Relaxed point defects in LuTaO4 (C2/c)

Each is one defect in a periodic cell, named by the atoms that it adds and removes. Nearby atoms may have rearranged, and its site needn't be the most stable one. Unless it was free, the lattice is the bulk crystal's, which may come from another functional.

Lu in place of one O atom (Lu11O39Ta10, charge +5), loosely relaxed in r2SCAN:
60
Lattice="7.0714 5.4154 3.8022 7.0714 -5.4154 3.8022 3.1529 5.4154 -7.5746" pbc="T T T"
O 4.015 5.085 -6.486
O 5.528 3.189 -5.035
O 5.881 5.734 -4.752
Ta 4.065 4.319 -4.678
Lu 7.559 4.021 -4.626
O 2.632 3.132 -4.437
O 7.299 2.289 -3.209
O 10.866 7.672 -3.146
Ta 5.9 1.083 -3.013
Ta 9.346 6.648 -2.971
Lu 9.377 1.443 -2.776
O 7.54 5.197 -2.72
O 7.929 7.895 -2.729
O 4.542 2.334 -2.642
O 11.502 2.307 -2.424
O 9.127 3.121 -1.272
O 9.68 5.723 -1.32
O 5.98 0.403 -1.169
Lu 4.561 3.89 -1.153
Lu 7.719 -1.349 -1.086
Ta 7.795 4.376 -0.988
O 12.618 5.722 -1.009
O 2.488 0.31 -0.821
O 9.483 0.395 -0.77
Ta 14.874 4.154 -0.78
O 5.921 5.791 -0.778
O 13.209 3.253 -0.724
O 6.443 3.14 -0.581
Lu 11.013 3.877 -0.567
O 3.92 2.347 0.624
O 7.665 -0.227 0.806
O 10.911 2.249 0.805
O 7.982 5.228 0.752
O 14.787 5.171 0.832
O 7.459 -2.906 0.907
O 4.418 -0.264 0.898
O 11.253 -0.312 0.933
Lu 6.111 1.447 0.884
Lu 9.587 6.871 0.94
Ta 2.608 0.92 1.002
Lu 12.97 1.457 1.015
Ta 9.494 1.029 1.075
O 11.129 5.137 1.116
O 8.188 2.304 1.31
Ta 7.7 -1.414 2.283
O 9.365 -2.294 2.581
O 5.973 2.932 2.589
O 12.795 3.162 2.554
Lu 8.003 3.983 2.815
Ta 11.413 4.38 2.889
O 9.256 0.132 2.991
O 6.323 0.198 2.971
O 10.024 3.147 3.202
O 6.486 -2.277 3.371
Lu 9.572 -1.435 4.68
Ta 13.165 1.062 4.822
Lu 9.77 1.711 4.806
O 11.48 -0.452 4.963
O 11.841 2.3 5.187
O 13.36 0.224 6.552

Lu in place of one O atom (Lu11O39Ta10, charge -1, atomic moments summing to 1.6 μB), loosely relaxed in r2SCAN:
60
Lattice="7.0714 5.4154 3.8022 7.0714 -5.4154 3.8022 3.1529 5.4154 -7.5746" pbc="T T T"
O 3.965 5.039 -6.528
O 5.528 3.15 -5.102
O 5.905 5.721 -4.796
Lu 7.565 4.012 -4.712
Ta 4.105 4.329 -4.737
O 2.719 3.109 -4.433
O 7.269 2.283 -3.24
O 10.859 7.637 -3.205
Ta 5.932 1.018 -2.977
Ta 9.439 6.496 -2.864
Lu 9.345 1.425 -2.788
O 7.601 5.099 -2.748
O 4.555 2.291 -2.581
O 7.993 7.741 -2.564
O 11.366 2.232 -2.37
O 9.029 3.08 -1.262
O 5.99 0.373 -1.09
Lu 4.439 3.947 -1.139
O 9.549 5.724 -1.057
O 12.789 5.673 -1
Lu 7.746 -1.426 -0.941
O 2.485 0.335 -0.868
Ta 14.804 4.294 -0.894
Ta 7.73 4.393 -0.947
O 6.039 5.786 -0.868
O 9.467 0.31 -0.82
Lu 10.947 3.879 -0.669
O 6.383 3.145 -0.597
O 13.165 3.166 -0.578
O 4.068 2.279 0.555
O 10.896 2.246 0.728
O 11.326 -0.316 0.85
O 4.439 -0.319 0.854
Lu 6.113 1.451 0.897
Lu 13.019 1.493 0.933
O 7.904 5.121 0.854
O 14.698 5.154 0.912
O 7.797 -0.245 0.995
Ta 2.616 1.006 0.958
Lu 9.525 6.94 1.019
Ta 9.486 1.004 1.053
O 11.186 5.128 1.081
O 8.186 2.308 1.338
O 5.925 3.086 2.424
O 12.762 3.161 2.512
O 9.324 -2.209 2.582
Lu 7.92 3.996 2.835
Ta 7.668 -1.033 2.885
O 9.692 0.326 2.867
O 6.036 0.371 2.887
Ta 11.39 4.375 2.865
O 9.976 3.187 3.212
O 6.411 -2.316 3.319
O 14.548 2.327 4.423
Lu 9.796 1.609 4.726
Lu 9.675 -1.521 4.821
O 11.522 -0.26 4.789
Ta 13.163 1.085 4.788
O 11.816 2.352 5.122
O 13.378 0.341 6.588

Lu in place of one O atom (Lu11O39Ta10, charge -3), loosely relaxed in r2SCAN:
60
Lattice="7.0714 5.4154 3.8022 7.0714 -5.4154 3.8022 3.1529 5.4154 -7.5746" pbc="T T T"
O 3.959 5.029 -6.526
O 5.529 3.125 -5.109
Ta 4.114 4.305 -4.751
O 5.917 5.71 -4.795
Lu 7.565 4.035 -4.72
O 2.725 3.082 -4.427
O 7.257 2.294 -3.249
O 10.888 7.665 -3.249
Ta 5.923 1.017 -2.974
Lu 9.337 1.438 -2.779
Ta 9.544 6.437 -2.844
O 7.615 5.098 -2.742
O 4.534 2.289 -2.571
O 8.02 7.775 -2.605
O 11.322 2.194 -2.306
O 9 3.063 -1.254
O 5.978 0.371 -1.089
Lu 4.416 3.948 -1.128
O 9.527 5.691 -1.01
O 12.788 5.659 -0.969
Lu 7.755 -1.464 -0.946
O 2.479 0.333 -0.87
Ta 14.842 4.312 -0.873
Ta 7.721 4.412 -0.937
O 6.037 5.774 -0.882
O 9.452 0.277 -0.84
Lu 10.935 3.88 -0.704
O 6.379 3.147 -0.602
O 13.208 3.143 -0.589
O 4.105 2.241 0.494
O 10.925 2.232 0.698
O 4.448 -0.34 0.843
O 11.332 -0.345 0.824
Lu 6.117 1.446 0.885
Lu 13.093 1.502 0.915
O 7.878 5.125 0.879
O 14.68 5.181 0.939
O 7.791 -0.239 1.002
Ta 2.612 1.029 0.964
Ta 9.498 1.011 1.013
O 11.182 5.121 1.079
Lu 9.479 6.965 1.062
O 8.203 2.318 1.322
O 5.948 3.141 2.336
O 12.761 3.158 2.496
O 9.285 -2.188 2.629
O 9.753 0.368 2.8
Lu 7.929 3.998 2.846
O 5.94 0.438 2.856
Ta 11.386 4.372 2.861
Ta 7.612 -0.891 2.976
O 9.987 3.175 3.214
O 6.417 -2.245 3.366
O 14.52 2.303 4.393
Lu 9.801 1.544 4.716
O 11.476 -0.233 4.781
Ta 13.121 1.047 4.808
Lu 9.699 -1.609 4.85
O 11.813 2.36 5.16
O 13.414 0.365 6.631

Lu in place of one O atom (Lu11O39Ta10, charge +2, atomic moments summing to 0.8 μB), loosely relaxed in r2SCAN:
60
Lattice="7.0714 5.4154 3.8022 7.0714 -5.4154 3.8022 3.1529 5.4154 -7.5746" pbc="T T T"
O 4.016 5.042 -6.523
O 5.519 3.154 -5.061
O 5.925 5.723 -4.8
Lu 7.528 3.986 -4.677
Ta 4.08 4.323 -4.711
O 2.689 3.113 -4.425
O 7.285 2.288 -3.18
O 10.831 7.622 -3.171
Ta 5.904 1.075 -2.955
Ta 9.38 6.517 -2.865
Lu 9.365 1.421 -2.789
O 7.595 5.115 -2.73
O 4.535 2.319 -2.584
O 7.985 7.762 -2.596
O 11.475 2.237 -2.441
O 9.072 3.091 -1.268
O 6.005 0.385 -1.111
Lu 4.46 3.98 -1.133
O 9.574 5.741 -1.095
Lu 7.75 -1.399 -0.972
O 12.783 5.727 -0.978
O 2.483 0.33 -0.855
Ta 7.738 4.354 -0.945
O 9.499 0.339 -0.806
Ta 14.804 4.258 -0.849
O 5.995 5.802 -0.827
O 13.187 3.223 -0.656
O 6.366 3.14 -0.57
Lu 10.967 3.918 -0.648
O 3.945 2.3 0.617
O 10.92 2.274 0.741
O 7.924 5.136 0.828
O 4.426 -0.309 0.861
O 11.347 -0.3 0.859
O 7.765 -0.221 0.924
Lu 6.108 1.452 0.907
O 14.767 5.133 0.88
Ta 2.624 0.955 0.96
Lu 12.998 1.477 0.952
Lu 9.542 6.9 0.98
Ta 9.511 1.045 1.064
O 11.18 5.141 1.097
O 8.171 2.31 1.333
O 5.908 3.031 2.534
O 12.794 3.156 2.519
O 9.318 -2.196 2.579
Ta 7.635 -1.214 2.624
Lu 7.938 3.992 2.815
O 6.178 0.264 2.932
O 9.684 0.326 2.882
Ta 11.411 4.356 2.86
O 6.36 -2.388 3.236
O 9.977 3.195 3.202
O 14.564 2.395 4.555
Lu 9.571 -1.409 4.709
Lu 9.764 1.672 4.74
Ta 13.19 1.112 4.788
O 11.518 -0.395 4.883
O 11.799 2.315 5.089
O 13.333 0.293 6.564

Lu in place of one O atom (Lu11O39Ta10, charge +4, atomic moments summing to 0.7 μB), loosely relaxed in r2SCAN:
60
Lattice="7.0714 5.4154 3.8022 7.0714 -5.4154 3.8022 3.1529 5.4154 -7.5746" pbc="T T T"
O 4.024 5.081 -6.508
O 5.52 3.178 -5.05
O 5.905 5.742 -4.776
Ta 4.065 4.322 -4.701
Lu 7.524 4.004 -4.632
O 2.654 3.114 -4.453
O 7.271 2.275 -3.193
O 10.863 7.63 -3.159
Ta 5.878 1.069 -3.004
Ta 9.339 6.621 -2.918
Lu 9.359 1.423 -2.779
O 7.549 5.172 -2.714
O 7.938 7.861 -2.684
O 4.538 2.328 -2.617
O 11.481 2.3 -2.438
O 9.109 3.112 -1.277
O 5.997 0.401 -1.153
Lu 4.519 3.944 -1.158
O 9.647 5.725 -1.246
Lu 7.739 -1.353 -1.034
Ta 7.77 4.364 -0.965
O 12.604 5.718 -1.019
O 2.491 0.333 -0.831
O 9.49 0.359 -0.785
Ta 14.851 4.169 -0.82
O 5.956 5.807 -0.777
O 13.198 3.244 -0.712
O 6.405 3.148 -0.568
Lu 11.001 3.876 -0.574
O 3.923 2.347 0.622
O 10.918 2.259 0.791
O 14.768 5.141 0.831
O 7.981 5.187 0.782
O 7.491 -2.948 0.907
O 4.432 -0.261 0.893
O 11.316 -0.305 0.884
O 7.715 -0.218 0.866
Lu 6.121 1.45 0.887
Ta 2.619 0.948 0.986
Lu 12.977 1.462 0.999
Lu 9.571 6.89 0.961
Ta 9.502 1.027 1.087
O 11.145 5.13 1.117
O 8.189 2.31 1.321
Ta 7.633 -1.385 2.411
O 9.374 -2.237 2.552
O 5.955 2.944 2.58
O 12.805 3.164 2.554
Lu 7.987 3.992 2.81
O 9.555 0.26 2.939
Ta 11.422 4.375 2.89
O 6.306 0.184 3.002
O 10.006 3.191 3.214
O 6.353 -2.387 3.282
Lu 9.546 -1.424 4.639
Ta 13.183 1.097 4.823
Lu 9.79 1.698 4.771
O 11.467 -0.429 4.957
O 11.824 2.317 5.126
O 13.342 0.227 6.553

Lu in place of one O atom (Lu11O39Ta10, charge -2, atomic moments summing to 0.8 μB), loosely relaxed in r2SCAN:
60
Lattice="7.0714 5.4154 3.8022 7.0714 -5.4154 3.8022 3.1529 5.4154 -7.5746" pbc="T T T"
O 3.948 5.04 -6.533
O 5.532 3.146 -5.108
Ta 4.109 4.324 -4.753
O 5.908 5.726 -4.801
Lu 7.562 4.03 -4.718
O 2.722 3.097 -4.444
O 7.251 2.284 -3.251
O 10.882 7.642 -3.209
Ta 5.917 1.011 -2.978
Ta 9.469 6.491 -2.854
Lu 9.334 1.429 -2.788
O 7.612 5.123 -2.748
O 4.549 2.291 -2.575
O 8.002 7.769 -2.609
O 11.325 2.219 -2.334
O 8.999 3.074 -1.287
O 5.999 0.375 -1.094
Lu 4.439 3.94 -1.113
O 9.55 5.724 -1.048
O 12.767 5.661 -0.986
Lu 7.747 -1.428 -0.942
O 2.487 0.336 -0.861
Ta 14.807 4.272 -0.884
Ta 7.727 4.409 -0.943
O 6.014 5.782 -0.869
O 9.453 0.3 -0.825
Lu 10.929 3.873 -0.702
O 6.396 3.147 -0.568
O 13.176 3.138 -0.593
O 4.101 2.275 0.527
O 10.901 2.231 0.714
O 11.327 -0.338 0.838
O 4.462 -0.317 0.851
Lu 6.122 1.448 0.895
Lu 13.033 1.494 0.923
O 7.9 5.139 0.87
O 14.685 5.155 0.909
O 7.803 -0.257 1.005
Ta 2.611 1.057 0.96
Lu 9.512 6.95 1.038
Ta 9.499 0.984 1.05
O 11.178 5.124 1.083
O 8.207 2.299 1.346
O 5.951 3.103 2.397
O 12.761 3.169 2.494
O 9.288 -2.23 2.587
Lu 7.936 3.996 2.841
Ta 7.649 -0.994 2.93
O 9.718 0.308 2.864
O 6.02 0.396 2.882
Ta 11.386 4.381 2.872
O 9.988 3.177 3.222
O 6.401 -2.296 3.332
O 14.542 2.319 4.386
Lu 9.822 1.577 4.733
Lu 9.674 -1.543 4.813
O 11.514 -0.231 4.821
Ta 13.162 1.074 4.796
O 11.832 2.37 5.134
O 13.371 0.342 6.601

Lu in place of one Ta atom (Lu11O40Ta9, charge -1, atomic moments summing to 0.9 μB), loosely relaxed in r2SCAN:
60
Lattice="7.0714 5.4154 3.8022 7.0714 -5.4154 3.8022 3.1529 5.4154 -7.5746" pbc="T T T"
O 4.015 5.117 -6.521
O 5.58 3.131 -5.039
O 5.933 5.775 -4.855
Ta 4.124 4.269 -4.775
Lu 7.646 4.023 -4.722
O 2.712 3.05 -4.508
O 7.352 2.315 -3.176
O 11.015 7.881 -3.133
O 11.302 5.083 -2.947
Ta 5.945 1.14 -2.846
Lu 9.4 1.421 -2.831
Lu 9.399 6.602 -2.831
O 7.497 5.085 -2.715
O 4.515 2.304 -2.518
O 11.446 2.313 -2.486
O 7.787 7.883 -2.533
O 9.127 3.079 -1.293
O 6.096 0.357 -1.057
Ta 7.773 4.329 -0.962
Lu 7.713 -1.415 -0.944
O 9.414 0.306 -0.855
Lu 4.288 3.984 -0.945
Lu 11.153 4.024 -0.938
Ta 14.677 4.266 -0.885
O 9.486 5.628 -0.925
O 2.48 0.357 -0.832
O 5.878 5.771 -0.818
O 12.866 5.775 -0.806
O 6.347 3.136 -0.592
O 13.218 3.132 -0.629
O 4.06 2.303 0.628
O 10.941 2.279 0.586
O 11.313 -0.385 0.802
O 4.417 -0.322 0.834
Ta 9.547 1.079 0.943
O 7.795 5.072 0.865
O 14.786 5.119 0.858
O 7.853 -0.343 1.047
Ta 2.63 1.141 0.957
Lu 6.112 1.41 0.954
Lu 12.968 1.43 0.974
Lu 9.536 6.825 0.958
O 11.23 5.095 1.079
O 8.155 2.282 1.31
O 9.301 -2.279 2.503
O 5.868 3.051 2.615
O 12.73 3.126 2.571
O 9.77 0.355 2.732
O 6.16 0.212 2.837
Ta 7.875 -1.087 2.874
Lu 7.936 4.001 2.852
Ta 11.36 4.337 2.857
O 9.991 3.125 3.144
O 6.521 -2.338 3.204
O 14.564 2.282 4.405
Lu 9.752 1.426 4.742
Ta 13.172 1.079 4.773
O 11.406 -0.386 4.914
O 11.776 2.278 5.131
O 13.307 0.305 6.57

Ta in place of one O atom (Lu10O39Ta11, charge +1), loosely relaxed in r2SCAN:
60
Lattice="7.0714 5.4154 3.8022 7.0714 -5.4154 3.8022 3.1529 5.4154 -7.5746" pbc="T T T"
O 3.936 5.078 -6.554
O 5.522 3.17 -5.094
O 5.895 5.788 -4.851
Ta 4.097 4.345 -4.78
Lu 7.531 4.022 -4.716
O 2.713 3.121 -4.443
O 7.282 2.294 -3.19
O 10.839 7.645 -3.168
Ta 5.926 1.067 -2.88
Lu 9.34 1.434 -2.797
Ta 9.376 6.563 -2.844
O 7.573 5.134 -2.736
O 4.533 2.293 -2.567
O 7.951 7.779 -2.607
O 11.336 2.28 -2.434
O 9.061 3.118 -1.266
O 6.091 0.348 -1.066
Lu 4.468 3.95 -1.132
O 9.558 5.76 -1.081
Lu 7.747 -1.405 -0.923
Ta 14.783 4.298 -0.883
Ta 7.74 4.379 -0.948
O 12.832 5.728 -0.863
O 2.501 0.32 -0.845
O 9.436 0.35 -0.806
O 13.178 3.188 -0.82
O 5.953 5.781 -0.833
Lu 10.99 3.948 -0.723
O 6.407 3.134 -0.58
O 4.148 2.321 0.56
O 10.917 2.257 0.694
O 11.342 -0.317 0.825
O 7.913 5.126 0.844
O 4.465 -0.298 0.857
Ta 2.635 1.126 0.919
Lu 6.155 1.435 0.925
Lu 12.978 1.466 0.931
O 14.773 5.087 0.871
O 7.843 -0.296 1.035
Lu 9.55 6.882 0.996
Ta 9.529 1 1.055
O 11.203 5.11 1.123
O 8.199 2.273 1.367
O 5.917 3.1 2.526
O 12.78 3.14 2.516
O 9.299 -2.336 2.658
Lu 7.965 3.996 2.832
Ta 7.694 -1.109 2.869
O 9.707 0.207 2.879
Ta 11.384 4.327 2.902
O 6.138 0.337 2.956
O 9.979 3.134 3.22
O 6.368 -2.323 3.272
O 14.574 2.342 4.473
Ta 9.6 -1.59 4.632
Ta 13.175 1.145 4.754
Lu 9.748 1.534 4.779
O 11.376 -0.33 4.887
O 11.785 2.339 5.083
O 13.267 0.329 6.527

Ta in place of one O atom (Lu10O39Ta11, charge +3), loosely relaxed in r2SCAN:
60
Lattice="7.0714 5.4154 3.8022 7.0714 -5.4154 3.8022 3.1529 5.4154 -7.5746" pbc="T T T"
O 3.983 5.061 -6.52
O 5.509 3.183 -5.044
O 5.877 5.754 -4.799
Lu 7.526 4.012 -4.654
Ta 4.064 4.34 -4.711
O 2.666 3.121 -4.434
O 7.259 2.272 -3.195
O 10.838 7.636 -3.157
Ta 5.892 1.044 -2.976
Ta 9.327 6.609 -2.873
Lu 9.336 1.425 -2.789
O 7.555 5.161 -2.725
O 7.923 7.835 -2.652
O 4.545 2.294 -2.585
O 11.453 2.269 -2.512
O 9.072 3.122 -1.311
O 9.602 5.761 -1.17
O 6.036 0.383 -1.118
Lu 4.497 3.937 -1.103
Lu 7.735 -1.363 -0.982
O 12.745 5.708 -1.036
Ta 14.799 4.241 -0.883
Ta 7.752 4.375 -0.95
O 2.516 0.306 -0.84
O 9.472 0.372 -0.781
O 13.178 3.22 -0.837
O 6.002 5.824 -0.794
Lu 11.001 3.912 -0.741
O 6.411 3.144 -0.524
O 3.959 2.329 0.63
O 10.907 2.248 0.71
O 14.741 5.113 0.834
O 7.968 5.172 0.816
O 7.521 -2.945 0.91
O 4.452 -0.295 0.876
O 11.297 -0.314 0.901
Lu 6.15 1.428 0.923
O 7.793 -0.249 0.951
Ta 2.614 0.992 0.962
Lu 12.959 1.464 0.978
Lu 9.582 6.868 0.969
Ta 9.522 1.011 1.102
O 11.203 5.106 1.079
O 8.196 2.282 1.362
O 5.919 3.019 2.541
O 9.369 -2.306 2.646
Ta 7.681 -1.318 2.607
O 12.798 3.145 2.555
Lu 7.962 3.993 2.815
Ta 11.412 4.362 2.873
O 6.274 0.233 3.011
O 9.568 0.209 3.019
O 10.001 3.163 3.182
O 6.333 -2.367 3.291
Ta 9.613 -1.447 4.59
Ta 13.212 1.154 4.8
Lu 9.776 1.698 4.773
O 11.453 -0.398 4.879
O 11.811 2.327 5.115
O 13.311 0.275 6.533

Ta in place of one O atom (Lu10O39Ta11, charge +5, atomic moments summing to 1.5 μB), loosely relaxed in r2SCAN:
60
Lattice="7.0714 5.4154 3.8022 7.0714 -5.4154 3.8022 3.1529 5.4154 -7.5746" pbc="T T T"
O 3.997 5.093 -6.5
O 5.508 3.212 -5.04
O 5.858 5.756 -4.757
Ta 4.052 4.329 -4.689
Lu 7.528 4.013 -4.615
O 2.629 3.13 -4.463
O 7.28 2.308 -3.164
O 10.843 7.676 -3.153
Ta 5.903 1.081 -2.953
Ta 9.314 6.68 -2.927
Lu 9.352 1.45 -2.784
O 7.884 7.949 -2.821
O 7.53 5.215 -2.702
O 4.535 2.328 -2.61
O 11.523 2.309 -2.568
O 9.146 3.162 -1.32
O 9.622 5.796 -1.246
O 6.005 0.366 -1.106
Lu 4.589 3.908 -1.148
Lu 7.714 -1.338 -1.013
Ta 7.797 4.38 -0.964
O 13.178 3.294 -0.939
O 12.638 5.793 -0.941
O 2.502 0.261 -0.834
O 9.471 0.413 -0.761
Ta 14.87 4.165 -0.777
Lu 11.041 3.968 -0.677
O 5.941 5.8 -0.749
O 6.46 3.129 -0.548
O 3.917 2.307 0.601
O 10.925 2.268 0.709
O 7.99 5.199 0.786
O 7.516 -2.915 0.941
O 4.411 -0.293 0.904
O 11.259 -0.308 0.935
O 7.751 -0.25 0.917
Lu 6.151 1.42 0.901
O 14.774 5.16 0.859
Lu 9.596 6.857 0.944
Ta 2.607 0.887 0.982
Lu 12.952 1.45 1.026
Ta 9.546 1.037 1.08
O 11.172 5.109 1.12
O 8.206 2.278 1.33
Ta 7.693 -1.376 2.472
O 5.965 2.964 2.526
O 9.392 -2.313 2.628
O 12.81 3.128 2.57
Lu 7.999 3.972 2.791
Ta 11.407 4.337 2.888
O 6.333 0.192 3.048
O 9.426 0.107 3.109
O 10.019 3.1 3.173
O 6.363 -2.372 3.266
Ta 9.652 -1.526 4.551
Ta 13.205 1.149 4.819
Lu 9.757 1.678 4.823
O 11.343 -0.477 4.949
O 11.802 2.299 5.139
O 13.282 0.217 6.519

Ta in place of one O atom (Lu10O39Ta11, charge +7), loosely relaxed in r2SCAN:
60
Lattice="7.0714 5.4154 3.8022 7.0714 -5.4154 3.8022 3.1529 5.4154 -7.5746" pbc="T T T"
O 4.065 4.921 -6.536
O 5.486 3.142 -5.031
O 5.894 5.662 -4.736
Lu 7.528 3.925 -4.627
Ta 4.07 4.325 -4.64
O 2.681 3.139 -4.409
O 10.774 7.635 -3.249
Lu 9.408 1.404 -2.995
O 7.417 2.351 -3.028
Ta 9.301 6.582 -2.904
Ta 5.983 1.185 -2.764
O 7.65 5.091 -2.674
O 11.558 2.069 -2.644
O 4.583 2.455 -2.609
O 7.936 7.801 -2.617
Lu 4.621 4.125 -1.248
O 9.644 5.799 -1.156
Lu 7.793 -1.317 -0.985
O 6.11 0.309 -1.043
O 9.515 0.393 -1.042
O 9.285 3.007 -0.984
O 13.196 3.3 -0.993
O 2.428 0.138 -0.94
Ta 7.823 4.34 -0.905
Ta 14.821 4.489 -0.927
O 6.006 5.814 -0.846
O 12.947 5.824 -0.755
Lu 11.148 4.265 -0.674
O 6.421 3.152 -0.588
Ta 9.578 1.523 0.489
O 3.923 2.054 0.468
O 7.928 5.304 0.744
O 4.344 -0.519 0.8
O 11.126 2.621 0.808
O 14.879 5.123 0.846
O 11.065 -0.008 0.904
Ta 2.648 0.534 0.906
Lu 6.117 1.44 0.911
O 7.619 -2.744 0.973
O 7.987 -0.093 0.963
Lu 13.028 1.482 0.958
Lu 9.629 6.92 0.97
O 11.273 5.237 1.172
O 8.129 2.365 1.284
Ta 7.676 -1.149 2.523
O 5.762 3.112 2.467
O 9.504 -1.94 2.628
O 12.897 2.987 2.818
Lu 7.889 3.923 2.775
Ta 11.372 4.108 2.776
O 6.18 0.245 2.892
O 6.418 -2.333 3.175
O 9.96 2.95 3.155
O 8.302 -0.552 4.415
Ta 9.702 -1.97 4.626
Ta 13.272 1.395 4.614
O 11.087 -0.539 4.673
Lu 9.633 1.556 4.884
O 11.712 2.202 5.143
O 13.2 0.352 6.329

Ta in place of one O atom (Lu10O39Ta11, charge -1), loosely relaxed in r2SCAN:
60
Lattice="7.0714 5.4154 3.8022 7.0714 -5.4154 3.8022 3.1529 5.4154 -7.5746" pbc="T T T"
O 3.963 5.029 -6.55
O 5.54 3.125 -5.104
Ta 4.122 4.294 -4.772
O 5.93 5.714 -4.82
Lu 7.596 4.009 -4.717
O 2.714 3.101 -4.432
O 7.283 2.279 -3.238
O 10.867 7.647 -3.193
Ta 5.926 1.038 -2.928
Lu 9.337 1.43 -2.82
Ta 9.427 6.543 -2.837
O 7.581 5.094 -2.741
O 4.54 2.297 -2.571
O 7.937 7.731 -2.519
O 11.333 2.199 -2.345
O 9.027 3.082 -1.263
O 6.03 0.365 -1.078
Lu 4.404 4.005 -1.137
Ta 7.718 4.379 -0.954
O 9.535 5.745 -1.031
Lu 7.737 -1.406 -0.924
O 2.47 0.336 -0.878
O 9.42 0.301 -0.867
Ta 14.786 4.324 -0.944
O 12.797 5.686 -0.929
O 5.998 5.795 -0.876
Lu 10.947 3.945 -0.739
O 13.193 3.139 -0.624
O 6.356 3.155 -0.62
O 4.14 2.209 0.538
O 10.91 2.285 0.676
O 4.453 -0.358 0.847
O 11.326 -0.316 0.796
O 7.875 5.126 0.848
Lu 6.147 1.425 0.915
Lu 13.002 1.482 0.915
O 14.694 5.127 0.888
Ta 2.616 1.027 0.953
Ta 9.481 1.061 0.959
Lu 9.533 6.922 1.02
O 7.817 -0.268 1.057
O 11.197 5.124 1.089
O 8.165 2.347 1.288
O 5.909 3.101 2.464
O 12.753 3.138 2.543
O 9.743 0.434 2.739
O 9.363 -2.206 2.771
Lu 7.933 3.996 2.823
O 6.054 0.411 2.917
Ta 11.368 4.341 2.872
Ta 7.768 -0.906 3.075
O 9.962 3.17 3.224
O 6.487 -2.228 3.347
O 14.567 2.326 4.459
O 11.414 -0.31 4.745
Ta 13.174 1.116 4.741
Lu 9.773 1.471 4.717
Ta 9.753 -1.773 4.885
O 11.798 2.31 5.136
O 13.309 0.357 6.545

Ta in place of one O atom (Lu10O39Ta11, charge -3), loosely relaxed in r2SCAN:
60
Lattice="7.0714 5.4154 3.8022 7.0714 -5.4154 3.8022 3.1529 5.4154 -7.5746" pbc="T T T"
O 4.049 5.069 -6.534
O 5.59 3.057 -4.984
Lu 7.644 3.871 -4.93
O 5.898 5.703 -4.866
Ta 4.133 4.235 -4.775
O 7.432 2.323 -3.134
O 11.027 7.771 -3.114
Ta 5.978 1.187 -2.867
Lu 9.434 1.311 -2.882
Ta 9.368 6.905 -2.859
O 11.312 5.048 -2.831
O 7.452 5.131 -2.763
Ta 9.351 4.3 -2.728
O 4.543 2.33 -2.546
O 11.414 2.284 -2.472
O 7.748 7.805 -2.504
O 6.033 0.417 -1.103
O 9.433 5.855 -1.145
Lu 7.683 -1.418 -0.981
O 9.42 0.233 -0.909
Lu 4.283 3.97 -0.927
Ta 14.687 4.223 -0.867
O 2.542 0.403 -0.779
Ta 7.46 4.559 -0.806
O 12.905 5.712 -0.762
O 9.769 8.446 -0.791
Lu 11.218 3.901 -0.713
O 13.237 3.048 -0.65
O 6.304 3.116 -0.447
O 10.852 2.204 0.604
O 4.05 2.3 0.672
O 11.277 -0.454 0.784
O 4.488 -0.304 0.841
O 7.519 -0.334 0.901
O 14.763 5.099 0.87
Lu 9.554 6.851 0.932
Ta 9.329 0.903 0.983
Ta 2.619 1.151 0.998
Lu 6.09 1.404 0.986
Lu 12.856 1.385 0.96
O 8.113 5.101 1.036
O 11.147 5.15 1.081
O 8.109 2.25 1.436
O 9.353 -2.297 2.404
O 12.704 3.202 2.457
Ta 8.159 -0.875 2.765
O 5.877 2.957 2.772
O 9.916 0.328 2.866
O 12.726 0.365 2.892
Lu 7.962 3.96 2.894
Ta 11.342 4.38 2.855
O 6.19 0.332 3.043
O 6.535 -2.333 3.163
O 9.999 3.179 3.256
O 14.598 2.289 4.296
Ta 13.378 0.956 4.733
Lu 9.825 1.36 4.79
O 11.404 -0.488 4.955
O 11.813 2.172 5.087
O 13.292 0.171 6.593

Ta in place of one O atom (Lu10O39Ta11, charge +2, atomic moments summing to 0.7 μB), loosely relaxed in r2SCAN:
60
Lattice="7.0714 5.4154 3.8022 7.0714 -5.4154 3.8022 3.1529 5.4154 -7.5746" pbc="T T T"
O 3.981 5.064 -6.534
O 5.512 3.172 -5.065
O 5.907 5.767 -4.819
Lu 7.523 3.994 -4.681
Ta 4.077 4.337 -4.738
O 2.684 3.119 -4.448
O 10.822 7.63 -3.18
O 7.309 2.339 -3.109
Ta 9.336 6.582 -2.859
Ta 5.94 1.12 -2.831
Lu 9.375 1.438 -2.786
O 7.573 5.147 -2.716
O 7.931 7.818 -2.662
O 4.521 2.32 -2.569
O 11.456 2.264 -2.505
O 9.123 3.134 -1.274
Lu 4.49 3.956 -1.127
O 9.577 5.776 -1.116
O 6.057 0.334 -1.041
Lu 7.739 -1.384 -0.94
O 13.183 3.251 -0.882
Ta 7.762 4.348 -0.947
O 2.488 0.284 -0.847
O 9.493 0.374 -0.789
Ta 14.775 4.308 -0.833
O 5.949 5.776 -0.809
O 12.883 5.803 -0.79
Lu 11.039 3.991 -0.732
O 6.408 3.118 -0.561
O 4.032 2.283 0.548
O 10.933 2.279 0.69
O 7.931 5.138 0.822
O 4.421 -0.336 0.865
O 11.339 -0.305 0.856
Ta 2.651 0.999 0.935
Lu 6.139 1.441 0.939
O 14.823 5.127 0.906
O 7.829 -0.231 0.967
Lu 12.966 1.45 0.964
Lu 9.557 6.87 0.975
Ta 9.541 1.031 1.077
O 11.199 5.119 1.126
O 8.191 2.29 1.355
O 5.886 3.091 2.518
O 12.794 3.121 2.526
O 9.286 -2.322 2.578
Ta 7.659 -1.2 2.689
Lu 7.951 3.98 2.822
O 9.665 0.196 2.909
Ta 11.383 4.3 2.88
O 6.166 0.287 2.968
O 6.352 -2.372 3.25
O 9.979 3.108 3.21
Ta 9.562 -1.517 4.513
O 14.563 2.395 4.535
Ta 13.185 1.151 4.765
Lu 9.729 1.551 4.819
O 11.333 -0.396 4.91
O 11.77 2.306 5.095
O 13.274 0.311 6.521
